Relaxed surfaces of TeNi3O6 (Ia-3)

Miller indices refer to the conventional cell with roughly a = 9.5 Å. A slab's termination, or an adsorbate's site, needn't be the most stable one. Unless it was free, the lattice is the bulk crystal's, which may come from another functional.

A (111) slab (48 Ni, 96 O and 16 Te atoms), relaxed in r2SCAN+U:
160
Lattice="13.4559 0 0 6.728 11.6532 0 0 0 24.5058" pbc="T T F"
O 13.536 1.692 7.117
O 8.149 10.739 7.114
O 18.681 10.883 7.121
O 3.333 1.662 7.494
O 6.499 7.93 7.543
O 6.287 1.828 7.618
O 10.335 2.072 7.582
O 8.716 4.535 7.604
O 5.153 5.282 7.611
O 11.626 4.651 7.659
O 17.065 7.739 7.656
O 11.678 10.904 7.655
O 8.42 0.435 7.882
Ni 8.551 2.551 7.854
Ni 4.638 2.953 7.857
O 2.88 4.149 7.914
Ni 6.948 6.144 7.859
O 8.861 7.076 7.917
Te 0.003 0.004 8.014
Te 6.606 0.042 8.136
Ni 10.469 0.241 8.075
Ni 1.704 2.477 8.054
Te 10.111 5.696 8.131
Te 3.456 5.913 8.147
Ni 8.015 8.952 8.069
Ni 12.039 2.683 8.18
Ni 18.569 9.083 8.18
Ni 9.765 11.545 8.154
Ni 13.192 5.607 8.406
Ni 15.458 8.628 8.401
Ni 11.714 9.07 8.404
O 14.989 6.52 8.49
O 11.608 7.065 8.49
O 13.777 9.726 8.491
O 13.789 3.665 8.998
O 9.738 9.528 8.99
O 16.842 10.116 8.996
O 1.46 0.757 9.142
O 12.091 0.884 9.152
O 6.653 10.029 9.151
O 8.113 2.914 9.821
O 5.189 3.173 9.82
O 6.876 5.57 9.82
O 6.461 0.215 10.037
O 10.041 5.481 10.033
O 3.681 5.956 10.045
O 13.116 5.764 10.41
O 15.364 8.477 10.406
O 11.891 9.066 10.408
O 11.677 3.254 10.539
O 18.255 8.489 10.527
O 10.437 11.566 10.527
Ni 15.072 6.495 10.64
Ni 11.538 6.997 10.63
Ni 13.748 9.812 10.633
Te 6.727 3.886 10.776
Ni 8.41 6.43 10.845
Ni 8.094 1.162 10.854
Te 13.452 3.864 10.878
Ni 3.685 4.065 10.856
Te 10.077 9.723 10.872
Te 16.838 9.721 10.876
Ni 1.926 0.776 11.059
Ni 5.032 1.253 11.109
Ni 11.821 1.28 11.064
Ni 9.851 3.735 11.112
Ni 5.289 6.669 11.119
Ni 6.44 9.6 11.064
O 15.248 4.555 11.279
O 9.776 7.825 11.276
O 15.343 10.927 11.275
O 13.831 2.038 11.381
O 8.307 10.313 11.377
O 18.23 10.96 11.382
O 9.709 1.819 11.738
O 3.449 2.337 11.738
O 7.023 7.496 11.734
O 6.653 2.239 11.853
O 8.188 4.647 11.855
O 5.339 4.769 11.855
O 14.845 6.884 12.653
O 11.996 7.006 12.653
O 13.531 9.414 12.655
O 13.16 4.157 12.775
O 16.734 9.316 12.771
O 10.475 9.833 12.77
O 1.954 0.692 13.126
O 11.877 1.34 13.131
O 6.352 9.615 13.128
O 4.841 0.726 13.233
O 10.407 3.828 13.233
O 4.936 7.098 13.23
Ni 13.743 2.053 13.444
Ni 14.895 4.984 13.389
Ni 10.332 7.918 13.396
Ni 8.363 10.372 13.444
Ni 15.151 10.4 13.399
Ni 18.258 10.877 13.449
Te 3.346 1.932 13.633
Te 10.107 1.929 13.636
Te 6.732 7.789 13.63
Ni 11.774 5.223 13.663
Ni 16.499 7.588 13.652
Te 13.456 7.767 13.732
Ni 12.089 10.491 13.654
Ni 6.436 1.841 13.875
Ni 8.646 4.656 13.878
Ni 5.111 5.158 13.868
O 9.747 0.087 13.981
O 1.928 3.164 13.981
O 8.507 8.399 13.97
O 8.293 2.587 14.1
O 4.82 3.176 14.103
O 7.068 5.889 14.098
O 16.502 5.697 14.463
O 10.143 6.172 14.475
O 13.723 11.438 14.472
O 13.308 6.083 14.688
O 14.994 8.48 14.688
O 12.071 8.739 14.687
O 13.531 1.624 15.357
O 8.093 10.769 15.356
O 18.724 10.896 15.366
O 3.342 1.537 15.512
O 10.446 2.125 15.518
O 6.395 7.988 15.51
O 6.407 1.927 16.017
O 8.576 4.588 16.018
O 5.195 5.133 16.019
Ni 8.47 2.583 16.104
Ni 4.725 3.025 16.107
Ni 6.992 6.046 16.102
Ni 1.615 2.57 16.328
Ni 8.144 8.97 16.329
Ni 10.419 0.108 16.354
Ni 12.169 2.701 16.439
Te 16.727 5.74 16.361
Te 10.073 5.957 16.377
Ni 9.715 11.412 16.434
Te 13.578 11.611 16.372
Ni 18.48 9.175 16.454
Te 6.724 11.649 16.495
O 11.323 4.577 16.591
Ni 13.235 5.509 16.65
O 17.303 7.504 16.595
O 11.764 11.218 16.626
Ni 15.545 8.7 16.651
Ni 11.632 9.102 16.654
O 8.558 7.002 16.85
O 8.506 0.749 16.853
O 3.119 3.914 16.853
O 15.031 6.371 16.898
O 11.467 7.118 16.904
O 9.849 9.581 16.927
O 13.897 9.825 16.89
O 13.685 3.723 16.965
O 16.851 9.991 17.014
O 1.503 0.77 17.388
O 12.034 0.914 17.394
O 6.648 9.961 17.392

A (110) slab (24 Ni, 48 O and 8 Te atoms), relaxed in r2SCAN+U with the first 33 atoms held:
80
Lattice="8.24 0 0 -2.7467 7.7688 0 0 0 26.6524" pbc="T T F"
Ni 7.082 1.276 10.758
Ni 1.589 5.16 10.758
O 6.443 3.226 10.857
O 3.697 4.613 10.979
Ni -1.589 6.95 11.021
O 4.6 7.06 11.013
O 3.279 2.107 12.085
O 0.95 3.814 12.119
Ni 3.905 0.152 12.176
Te 1.373 1.942 12.44
Te 4.12 5.827 12.44
O 2.214 6.216 12.405
O 6.026 5.437 12.474
Ni -1.158 3.732 12.703
O 1.797 0.07 12.76
O -0.533 1.777 12.794
O 3.64 4.593 13.866
Ni 1.589 4.703 13.858
O 4.543 7.04 13.901
O 4.543 0.658 14.022
Ni 3.905 2.609 14.122
Ni -1.589 6.493 14.122
O 1.853 2.561 14.221
O -0.37 4.688 14.343
Ni 6.651 1.123 14.385
O 5.864 3.021 14.377
O 1.853 5.917 15.449
Ni 3.905 5.979 15.54
O -0.533 7.544 15.483
Te 4.12 0 15.804
O -0.37 2.217 15.838
Te -1.373 3.884 15.804
O 5.864 5.551 15.769
O 2.054 3.335 7.314
O -1.092 4.663 7.335
Ni 3.765 2.663 7.54
O 0.761 0.551 7.603
O 4.742 6.539 7.583
Ni 7.16 0.535 7.679
O 5.247 0.717 7.676
Ni 1.145 4.969 7.718
Ni -1.581 6.549 7.674
O 0.307 6.814 7.735
O 7.35 2.099 8.633
Ni 1.215 2.128 8.722
O 4.94 3.667 8.729
O 3.14 1.609 9.07
Te 6.84 3.918 9.066
O 2.38 6.048 9.078
Te 1.399 7.726 9.055
Ni 4.317 5.686 9.343
O 0.486 4.115 9.42
O -1.9 5.73 9.516
O 5.136 0.841 10.514
Ni 4.345 2.748 10.504
O 0.392 6.946 10.548
O 0.883 1.352 10.647
Ni 1.589 1.761 16.059
O 6.023 0.237 16.154
O 3.628 1.837 16.187
O -0.379 4.768 17.21
O 5.85 3.096 17.259
O 3.587 5.186 17.34
Ni -1.17 6.662 17.254
Ni 1.553 5.101 17.387
Ni 7.106 1.323 17.57
O 0.991 7.046 17.57
O 0.938 0.736 17.728
Ni 3.942 2.93 17.897
O 1.937 3.179 17.883
Ni 6.59 4.075 18.851
O 6.017 5.99 18.857
O 3.787 7.698 18.938
Te 4.106 5.799 19.049
O -0.487 2.512 19.066
O 3.427 1.441 19.153
Te 1.394 1.901 19.22
Ni 1.82 7.69 19.23
O 4.573 4.039 19.591
O 2.344 5.807 19.75

A (111) slab (48 Ni, 96 O and 16 Te atoms), relaxed in r2SCAN+U:
160
Lattice="13.4559 0 0 6.728 11.6532 0 0 0 26.312" pbc="T T F"
O 9.306 1.335 7.301
O 3.238 2.919 7.295
O 7.644 7.395 7.297
O 14.903 6.852 7.994
O 11.939 6.985 7.986
O 13.534 9.482 7.986
O 1.854 0.748 8.517
O 11.882 1.231 8.516
O 6.454 9.68 8.514
O 4.772 0.747 8.664
O 10.42 3.758 8.664
O 4.988 7.149 8.66
Te 13.456 7.774 8.841
Ni 13.704 1.821 8.932
Te 10.027 1.858 8.859
Te 3.325 2.039 8.855
Ni 14.92 5.08 8.918
Te 6.829 7.758 8.853
Ni 10.39 7.84 8.905
Ni 15.051 10.391 8.9
Ni 8.191 10.526 8.932
Ni 18.48 10.957 8.93
Ni 6.377 1.78 9.324
Ni 8.724 4.631 9.319
Ni 5.08 5.244 9.324
Ni 11.682 5.155 9.34
Ni 16.596 7.535 9.33
Ni 12.073 10.614 9.343
O 8.208 2.599 9.493
O 4.874 3.244 9.492
O 15.035 3.216 9.475
O 7.101 5.814 9.489
O 8.73 8.68 9.472
O 16.605 11.423 9.48
O 16.49 5.632 9.908
O 13.391 6.017 9.937
O 10.094 6.207 9.908
O 15 8.595 9.941
O 11.976 8.698 9.941
O 13.784 11.459 9.915
O 13.431 1.615 10.845
O 3.261 1.658 10.832
O 10.387 1.996 10.837
O 6.537 8.004 10.828
O 18.796 10.82 10.841
O 8.14 10.867 10.844
O 6.35 1.837 11.348
O 8.689 4.582 11.344
O 5.145 5.238 11.346
O 11.529 4.608 11.369
O 17.158 7.681 11.364
O 11.68 11.02 11.372
Ni 10.329 0.082 11.483
Ni 8.463 2.582 11.509
Ni 1.638 2.669 11.478
Ni 4.73 3.027 11.505
Ni 6.986 6.043 11.503
Ni 8.226 8.906 11.476
Te 6.742 0.011 11.841
Te 3.368 5.811 11.839
Te 10.074 5.833 11.837
Ni 11.966 2.712 11.934
Ni 18.575 9.011 11.929
Ni 9.819 11.583 11.932
Te 6.727 11.652 11.919
Ni 13.196 5.669 11.967
Ni 15.408 8.596 11.966
Ni 11.769 9.045 11.965
O 8.524 0.627 12.195
O 3.01 3.959 12.193
O 15.03 6.464 12.248
O 8.651 7.069 12.188
O 11.536 7.06 12.25
O 13.8 9.786 12.252
O 13.73 3.675 12.573
O 9.775 9.577 12.574
O 16.864 10.054 12.577
O 1.496 0.817 12.834
O 11.995 0.882 12.832
O 6.687 9.946 12.833
O 8.189 3.003 13.48
O 5.232 3.068 13.477
O 6.769 5.593 13.48
O 6.454 0.211 13.739
O 10.048 5.483 13.735
O 3.681 5.962 13.737
O 11.66 3.258 14.115
O 13.111 5.752 14.059
O 15.376 8.478 14.061
O 18.26 8.469 14.124
O 11.882 9.074 14.063
O 10.446 11.579 14.118
Ni 15.143 6.493 14.346
Ni 11.504 6.942 14.345
Ni 13.716 9.87 14.344
Ni 8.217 1.173 14.379
Te 6.729 3.887 14.393
Ni 3.636 3.955 14.379
Ni 8.337 6.527 14.383
Te 13.442 3.874 14.47
Te 10.088 9.727 14.472
Te 16.837 9.705 14.474
Ni 1.998 0.859 14.806
Ni 5.09 1.216 14.833
Ni 11.721 1.302 14.804
Ni 9.854 3.803 14.829
Ni 5.229 6.633 14.837
Ni 6.47 9.495 14.809
O 15.232 4.518 14.939
O 9.754 7.857 14.947
O 15.383 10.93 14.942
O 13.834 2.048 14.963
O 8.311 10.3 14.966
O 18.223 10.956 14.968
O 9.798 1.888 15.475
O 3.467 2.227 15.479
O 6.752 2.27 15.467
O 5.315 4.672 15.468
O 8.116 4.719 15.471
O 6.919 7.534 15.484
O 13.127 4.08 16.396
O 14.936 6.84 16.37
O 11.912 6.944 16.369
O 16.817 9.33 16.403
O 13.521 9.522 16.374
O 10.422 9.907 16.403
O 1.854 0.641 16.82
O 5.15 0.669 16.836
O 11.977 1.285 16.819
O 10.308 4.114 16.832
O 4.727 6.859 16.842
O 6.355 9.724 16.823
Ni 13.807 2.105 16.988
Ni 14.839 4.924 16.967
Ni 10.316 8.004 16.981
Ni 8.377 10.294 16.987
Ni 15.229 10.384 16.971
Ni 18.189 10.906 16.993
Ni 6.48 2.065 17.38
Ni 8.432 4.581 17.383
Ni 5.264 5.012 17.381
Ni 11.861 5.148 17.412
Ni 16.521 7.698 17.408
Ni 11.992 10.459 17.394
Te 3.403 1.846 17.456
Te 10.158 2.027 17.454
Te 6.629 7.78 17.46
Te 13.455 7.765 17.47
O 9.765 0.126 17.648
O 1.956 3.138 17.647
O 8.469 8.389 17.651
O 8.303 2.653 17.797
O 4.874 3.137 17.795
O 7.002 5.857 17.798
O 13.378 6.057 18.325
O 14.972 8.553 18.326
O 12.008 8.686 18.316
O 3.492 0.966 19.016
O 10.88 2.548 19.011
O 5.82 8.144 19.018

A (211) slab (36 Ni, 72 O and 12 Te atoms), relaxed in r2SCAN+U with the first 46 atoms held:
120
Lattice="8.24 0 0 0 13.4559 0 0 0 25.9132" pbc="T T F"
Ni 1.589 6.464 10.862
O 3.697 7.048 10.944
Te 1.373 3.364 11.014
Te 1.373 10.092 11.014
O 7.29 13.135 11.085
Ni 1.158 0.264 11.167
O 3.279 9.772 11.239
O 6.387 5.301 11.723
O 6.443 8.189 11.743
O 1.797 11.873 11.673
O 2.376 4.825 11.818
Ni 4.335 5.31 11.833
O 2.376 1.938 11.878
Ni 3.905 11.51 12.138
Ni 4.335 1.682 12.29
O 6.387 1.781 12.338
Ni 4.335 8.41 12.29
O 0.533 6.694 12.567
O 0.37 3.398 12.681
Ni 7.082 9.828 12.804
O 4.961 13.101 12.791
O 0.894 9.737 12.866
Te 6.867 0 12.957
O 4.6 3.719 13.047
Te 6.867 6.728 12.957
O 0.533 0.355 13.122
Ni 6.651 3.628 13.109
O 5.123 10.058 13.232
O 4.961 6.762 13.346
Ni 1.158 5.046 13.623
O 7.346 11.675 13.575
Ni 1.158 11.774 13.623
Ni 1.589 1.946 13.775
O 3.117 11.518 14.035
Ni 1.158 8.146 14.08
O 3.117 8.631 14.095
O 3.697 1.583 14.24
O 7.29 5.267 14.17
O 7.346 8.154 14.19
O 2.214 3.684 14.674
Ni 4.335 13.192 14.747
O 6.443 0.32 14.828
Te 4.12 3.364 14.899
Te 4.12 10.092 14.899
O 1.797 6.408 14.969
Ni 3.905 6.992 15.051
Te 7.085 3.425 7.058
O 0.641 2.951 7.334
O 4.805 6.191 7.333
O 7.623 5.197 7.406
Ni 6.698 6.989 7.52
O 3.597 12.099 7.776
O 3.679 1.532 7.855
O 7.992 8.268 7.94
Ni 1.249 4.685 8.313
Ni 1.717 12.052 8.251
Ni 1.583 8.262 8.449
O 8.187 12.103 8.414
Ni 1.691 1.696 8.492
O 3.591 8.448 8.512
O 6.046 0.057 8.592
O 6.367 3.11 8.771
O 2.238 6.279 8.815
Te 4.194 0.015 8.963
Te 4.16 6.703 9.027
Ni 4.308 3.047 9.053
O 5.861 10.115 9.154
O 1.891 10.426 9.165
Ni 3.974 10.297 9.269
O 2.224 0.085 9.449
O 2.389 3.354 9.358
O 6.091 6.984 9.402
Ni 6.727 11.789 9.576
O 4.601 4.879 9.78
Ni 6.61 5.078 9.82
Ni 7.122 8.706 9.754
Ni 6.649 1.37 10.149
O 0.348 4.774 10.099
O 0.366 1.928 10.176
O 4.638 1.479 10.285
O 4.53 12.06 10.254
O 0.99 8.3 10.374
O 7.753 10.439 10.763
O 6.03 3.025 15.149
O 4.619 5.149 15.587
O 0.911 12.11 15.588
O 0.956 1.501 15.671
O 5.094 8.665 15.737
O 5.092 11.546 15.715
Ni 7.054 11.976 15.686
Ni 6.621 4.789 15.946
Ni 7.184 1.606 16.084
O 0.89 8.45 16.271
Ni 7.016 8.541 16.281
O 3.034 10.106 16.483
O 7.457 10.33 16.545
O 7.749 6.197 16.632
O 3.333 13.417 16.583
O 3.691 3.015 16.74
Ni 1.114 10.418 16.733
Ni 1.558 3.062 16.783
Te 1.387 6.687 16.906
Te 1.304 13.448 16.966
O 3.318 7.074 17.12
O 7.683 0.086 17.288
O 7.7 3.191 17.267
O 1.965 4.9 17.388
Ni 3.89 5.078 17.444
Ni 3.7 11.666 17.511
Ni 4.419 8.741 17.663
Ni 3.812 1.428 17.838
O 6.153 7.999 17.935
O 1.871 1.444 18.132
O 1.734 11.939 18.052
O 5.787 4.893 18.279
Ni 7.211 6.583 18.472
O 5.472 1.981 18.642
O 4.382 10.302 18.599
O 0.821 7.033 18.674
Te 6.709 3.323 18.872

A (211) slab (36 Ni, 72 O and 12 Te atoms, net moment 2.2 μB), relaxed in r2SCAN+U with the first 47 atoms held:
120
Lattice="8.24 0 0 0 13.4559 0 0 0 26.5073" pbc="T T F"
O 3.279 9.772 11.014
O 1.797 11.873 11.448
O 6.387 5.301 11.499
O 6.443 8.189 11.518
O 2.376 4.825 11.593
Ni 4.335 5.31 11.609
O 2.376 1.938 11.653
Ni 3.905 11.51 11.913
Ni 4.335 1.682 12.065
O 6.387 1.781 12.113
Ni 4.335 8.41 12.065
O 0.533 6.694 12.342
O 0.37 3.398 12.457
O 0.894 9.737 12.642
Ni 7.082 9.828 12.58
O 4.961 13.101 12.567
Te 6.867 0 12.732
Te 6.867 6.728 12.732
O 4.6 3.719 12.822
O 0.533 0.355 12.897
Ni 6.651 3.628 12.884
O 5.123 10.058 13.007
O 4.961 6.762 13.122
Ni 1.158 5.046 13.398
O 7.346 11.675 13.351
Ni 1.158 11.774 13.398
Ni 1.589 1.946 13.551
O 3.117 11.518 13.811
O 7.29 5.267 13.945
Ni 1.158 8.146 13.855
O 3.117 8.631 13.87
O 3.697 1.583 14.016
O 7.346 8.154 13.965
O 2.214 3.684 14.449
Ni 4.335 13.192 14.522
O 6.443 0.32 14.604
Te 4.12 3.364 14.674
O 1.797 6.408 14.744
Te 4.12 10.092 14.674
Ni 3.905 6.992 14.826
O 6.026 3.044 14.899
O 4.543 5.145 15.332
O 0.95 1.461 15.403
O 0.894 12.029 15.383
O 5.123 8.665 15.537
O 5.123 11.553 15.478
Ni 7.082 12.038 15.493
O 1.069 3.142 7.089
O 3.762 1.534 7.631
O 8.077 8.633 7.778
Ni 1.8 1.765 8.137
Ni 1.489 4.614 8.1
O 3.621 8.464 8.193
O 5.775 13.063 8.183
Ni 1.602 8.478 8.267
O 2.278 6.329 8.537
Te 4.125 0.098 8.862
Ni 4.463 3.029 8.907
Te 4.17 6.817 8.928
O 6.051 7.019 8.906
O 5.743 10.058 8.908
O 1.896 10.413 8.946
O 6.359 3.149 9.035
O 2.224 0.091 9.081
Ni 3.921 10.188 9.141
O 2.508 3.306 9.243
O 4.579 4.987 9.317
Ni 7.04 8.737 9.4
Ni 6.636 4.959 9.531
Ni 6.393 11.714 9.613
O 0.42 4.791 9.83
O 0.429 1.905 9.983
O 4.357 12.016 10.014
O 4.674 1.396 10.119
Ni 6.739 1.608 10.082
O 0.99 8.27 10.158
O 7.735 10.433 10.512
Ni 1.538 6.434 10.618
O 3.683 7.04 10.743
Te 1.38 3.347 10.816
Te 1.359 10.092 10.762
O 7.232 13.163 10.823
Ni 1.13 0.201 10.874
Ni 6.613 4.81 15.772
Ni 7.086 1.674 15.934
Ni 7.054 8.417 16.005
O 0.89 8.546 16.001
O 3.277 13.398 16.21
O 3.116 10.126 16.33
O 7.714 6.373 16.412
Ni 1.576 3.029 16.503
O 3.636 3.004 16.514
Te 1.388 6.779 16.597
Ni 1.196 10.448 16.628
Te 1.389 13.448 16.685
O 3.292 7.098 16.825
O 7.384 10.4 16.826
O 7.857 3.301 16.95
O 7.692 0.031 17.019
O 1.858 4.951 17.122
Ni 3.87 4.947 17.302
Ni 4.353 8.688 17.375
Ni 3.854 11.776 17.408
Ni 3.89 1.334 17.578
O 5.846 1.749 17.599
O 5.814 4.769 17.732
O 1.763 11.969 17.833
O 1.845 1.418 17.87
O 6.28 8.16 17.918
Ni 6.307 0.034 18.309
Ni 7.22 6.529 18.349
O 4.876 10.284 18.348
O 0.99 7.096 18.444
O 4.585 13.226 18.517
Te 6.86 3.411 18.577
Te 6.743 10.167 18.665
O 3.316 4.805 19.147
Ni 1.566 5.262 19.111
O 6.866 12.009 19.133
O 7.925 4.933 19.261

A (211) slab (36 Ni, 72 O and 12 Te atoms, net moment 2.5 μB), relaxed in r2SCAN+U with the first 47 atoms held:
120
Lattice="8.24 0 0 0 13.4559 0 0 0 26.5073" pbc="T T F"
O 3.279 9.772 11.014
O 1.797 11.873 11.448
O 6.387 5.301 11.499
O 6.443 8.189 11.518
O 2.376 4.825 11.593
Ni 4.335 5.31 11.609
O 2.376 1.938 11.653
Ni 3.905 11.51 11.913
Ni 4.335 1.682 12.065
O 6.387 1.781 12.113
Ni 4.335 8.41 12.065
O 0.533 6.694 12.342
O 0.37 3.398 12.457
O 0.894 9.737 12.642
Ni 7.082 9.828 12.58
O 4.961 13.101 12.567
Te 6.867 0 12.732
Te 6.867 6.728 12.732
O 4.6 3.719 12.822
O 0.533 0.355 12.897
Ni 6.651 3.628 12.884
O 5.123 10.058 13.007
O 4.961 6.762 13.122
Ni 1.158 5.046 13.398
O 7.346 11.675 13.351
Ni 1.158 11.774 13.398
Ni 1.589 1.946 13.551
O 3.117 11.518 13.811
O 7.29 5.267 13.945
Ni 1.158 8.146 13.855
O 3.117 8.631 13.87
O 3.697 1.583 14.016
O 7.346 8.154 13.965
O 2.214 3.684 14.449
Ni 4.335 13.192 14.522
O 6.443 0.32 14.604
Te 4.12 3.364 14.674
O 1.797 6.408 14.744
Te 4.12 10.092 14.674
Ni 3.905 6.992 14.826
O 6.026 3.044 14.899
O 4.543 5.145 15.332
O 0.95 1.461 15.403
O 0.894 12.029 15.383
O 5.123 8.665 15.537
O 5.123 11.553 15.478
Ni 7.082 12.038 15.493
O 1.168 3.155 7.043
O 3.785 1.532 7.627
O 8.064 8.643 7.795
Ni 1.83 1.77 8.1
Ni 1.487 4.608 8.084
O 3.609 8.467 8.191
O 5.774 13.042 8.18
Ni 1.591 8.471 8.273
O 2.272 6.336 8.542
Te 4.129 0.096 8.859
Ni 4.463 3.028 8.911
Te 4.16 6.822 8.929
O 6.038 7.034 8.902
O 5.736 10.049 8.924
O 1.895 10.412 8.948
O 2.227 0.096 9.068
O 6.353 3.155 9.056
Ni 3.908 10.189 9.143
O 2.507 3.298 9.243
O 4.578 4.995 9.285
Ni 7.029 8.736 9.428
Ni 6.638 4.966 9.529
Ni 6.391 11.714 9.62
O 0.423 4.8 9.831
O 0.425 1.907 9.988
O 4.353 12.008 10.012
O 4.677 1.386 10.12
Ni 6.74 1.611 10.089
O 0.987 8.272 10.165
O 7.732 10.434 10.513
Ni 1.532 6.428 10.619
O 3.683 7.04 10.745
Te 1.378 3.347 10.812
Te 1.357 10.093 10.766
O 7.23 13.161 10.822
Ni 1.135 0.209 10.872
Ni 6.613 4.81 15.774
Ni 7.085 1.674 15.936
Ni 7.054 8.416 16.008
O 0.889 8.546 15.998
O 3.278 13.398 16.21
O 3.115 10.127 16.328
O 7.713 6.376 16.411
Ni 1.575 3.03 16.504
O 3.636 3.003 16.513
Te 1.388 6.779 16.598
Ni 1.196 10.448 16.628
Te 1.389 13.449 16.685
O 3.291 7.101 16.822
O 7.384 10.4 16.826
O 7.856 3.301 16.949
O 7.692 0.03 17.018
O 1.856 4.952 17.12
Ni 3.87 4.944 17.307
Ni 4.353 8.688 17.376
Ni 3.853 11.776 17.409
Ni 3.89 1.335 17.579
O 5.846 1.748 17.598
O 5.816 4.77 17.732
O 1.763 11.969 17.833
O 1.844 1.418 17.87
O 6.279 8.161 17.919
Ni 6.306 0.034 18.308
O 4.875 10.285 18.347
Ni 7.222 6.529 18.35
O 0.99 7.098 18.443
O 4.584 13.226 18.518
Te 6.863 3.414 18.579
Te 6.743 10.167 18.666
Ni 1.573 5.261 19.111
O 6.866 12.009 19.133
O 3.32 4.801 19.151
O 7.929 4.933 19.26

A (100) slab (36 Ni, 72 O and 12 Te atoms), relaxed in r2SCAN+U:
120
Lattice="9.5148 0 0 0 9.5148 0 0 0 28.5321" pbc="T T F"
Ni 7.081 4.478 7.529
Ni 2.317 5.016 7.549
Ni 0.013 7.239 7.843
Ni 4.762 2.271 7.851
O 3.137 3.476 8.096
O 7.875 6.031 8.1
O 6.383 1.185 8.227
O 8.331 3.242 8.202
O 3.569 6.269 8.205
O 1.625 8.332 8.231
O 1.027 1.654 8.324
O 5.779 7.863 8.328
O 1.036 5.832 8.641
O 5.802 3.68 8.665
O 3.687 1.117 8.833
O 8.445 8.392 8.824
Ni 0.406 0.088 9.424
Ni 5.17 9.427 9.429
Te 2.302 2.279 9.496
Te 7.199 2.332 9.514
Ni 9.134 4.724 9.526
Ni 4.378 4.797 9.525
Te 2.447 7.188 9.515
Te 7.061 7.232 9.491
O 8.455 1.14 10.298
O 1.114 3.645 10.313
O 5.869 5.87 10.317
O 3.701 8.377 10.304
O 3.591 3.16 10.719
O 7.924 3.668 10.733
O 3.165 5.847 10.735
O 8.349 6.351 10.718
O 1.57 1.068 10.828
O 5.947 1.648 10.8
O 1.19 7.866 10.798
O 6.334 8.443 10.829
Ni 0.029 2.368 11.539
Ni 4.795 7.148 11.541
Ni 7.129 0.384 11.928
Ni 2.377 4.37 11.852
Ni 7.13 5.144 11.855
Ni 2.369 9.13 11.933
Ni 4.756 2.392 12.231
Ni 0.002 7.122 12.231
O 3.175 1.098 13.036
O 8.39 1.597 12.987
O 1.156 3.164 12.991
O 6.379 3.675 13.031
O 1.621 5.838 13.035
O 5.912 6.351 12.994
O 3.63 7.916 12.986
O 7.933 8.418 13.039
O 5.864 1.154 13.476
O 3.683 3.615 13.465
O 8.441 5.901 13.466
O 1.106 8.36 13.478
Ni 4.404 0.001 14.264
Te 2.397 2.39 14.268
Te 7.155 2.39 14.266
Ni 0.388 4.756 14.271
Ni 5.147 4.76 14.266
Te 2.396 7.124 14.267
Te 7.155 7.125 14.269
Ni 9.16 9.512 14.269
O 1.105 1.155 15.058
O 8.439 3.616 15.071
O 3.681 5.898 15.069
O 5.863 8.358 15.058
O 7.935 1.098 15.497
O 3.63 1.597 15.548
O 5.912 3.166 15.541
O 1.622 3.674 15.503
O 6.38 5.839 15.503
O 1.154 6.351 15.545
O 8.39 7.916 15.548
O 3.176 8.418 15.495
Ni 0.007 2.399 16.304
Ni 4.759 7.117 16.302
Ni 2.368 0.384 16.605
Ni 7.131 9.133 16.603
Ni 7.133 4.37 16.684
Ni 2.376 5.144 16.677
Ni 4.794 2.371 16.993
Ni 0.026 7.141 16.998
O 6.333 1.068 17.711
O 1.191 1.651 17.738
O 5.948 7.867 17.733
O 1.571 8.444 17.707
O 8.351 3.164 17.818
O 3.167 3.668 17.797
O 7.924 5.849 17.801
O 3.592 6.352 17.813
O 3.703 1.142 18.233
O 5.873 3.643 18.219
O 1.115 5.866 18.224
O 8.457 8.376 18.236
Te 2.448 2.33 19.02
Te 7.063 2.281 19.045
Ni 4.383 4.718 19.002
Ni 9.132 4.797 19.01
Te 2.306 7.234 19.039
Te 7.198 7.188 19.021
Ni 5.167 0.09 19.112
Ni 0.41 9.427 19.113
O 8.449 1.122 19.71
O 3.692 8.394 19.703
O 1.033 3.68 19.891
O 5.805 5.832 19.873
O 5.782 1.655 20.211
O 1.032 7.86 20.212
O 1.629 1.183 20.305
O 3.567 3.254 20.328
O 8.333 6.283 20.333
O 6.382 8.333 20.308
O 7.879 3.482 20.436
O 3.142 6.036 20.436
Ni 0.016 2.272 20.695
Ni 4.764 7.241 20.689
Ni 2.307 4.503 20.984
Ni 7.093 5.039 21.002
